Relaxed surfaces of SnZnSi3O15Ga4 (P21/m)

Miller indices refer to the conventional cell with roughly a = 7.9 Å, b = 6.0 Å, c = 12.3 Å, beta = 100.2°. A slab's termination, or an adsorbate's site, needn't be the most stable one. Unless it was free, the lattice is the bulk crystal's, which may come from another functional.

A (001) slab (8 Ga, 30 O, 6 Si, 2 Sn and 2 Zn atoms), relaxed in r2SCAN:
48
Lattice="6.033 0 0 0 7.851 0 0 0 26.5234" pbc="T T F"
O 3.148 6.769 7.213
O 5.901 6.769 7.213
Si 4.525 6.536 8.014
Ga 1.508 6.662 7.976
O 4.525 4.907 8.494
O 1.508 4.871 8.663
O 1.508 0.106 9.297
Ga 3.042 3.991 9.355
Ga 6.007 3.991 9.355
O 4.525 7.351 9.425
O 4.525 2.699 9.569
O 1.508 2.727 9.871
Ga 4.525 1.023 10.303
Si 1.508 1.185 10.432
O 3.185 4.866 11.035
O 5.864 4.866 11.035
O 0.131 1.019 11.385
O 2.886 1.019 11.385
Si 4.525 5.13 11.922
Zn 1.508 4.826 12.051
O 4.525 6.778 12.346
O 1.508 6.675 12.756
O 1.508 3.406 13.201
Sn 0 0 13.262
Sn 3.017 0 13.262
O 4.525 4.445 13.322
O 4.525 1.176 13.767
O 1.508 1.073 14.178
Zn 4.525 3.025 14.473
Si 1.508 2.721 14.602
O 3.147 6.832 15.138
O 5.903 6.832 15.138
O 0.169 2.985 15.489
O 2.848 2.985 15.489
Si 4.525 6.666 16.092
Ga 1.508 6.828 16.22
O 4.525 5.124 16.652
O 1.508 5.152 16.954
O 1.508 0.5 17.098
Ga 0.026 3.86 17.168
Ga 2.991 3.86 17.168
O 4.525 7.745 17.226
O 4.525 2.98 17.861
O 1.508 2.944 18.03
Ga 4.525 1.189 18.547
Si 1.508 1.315 18.509
O 0.132 1.082 19.31
O 2.885 1.082 19.31
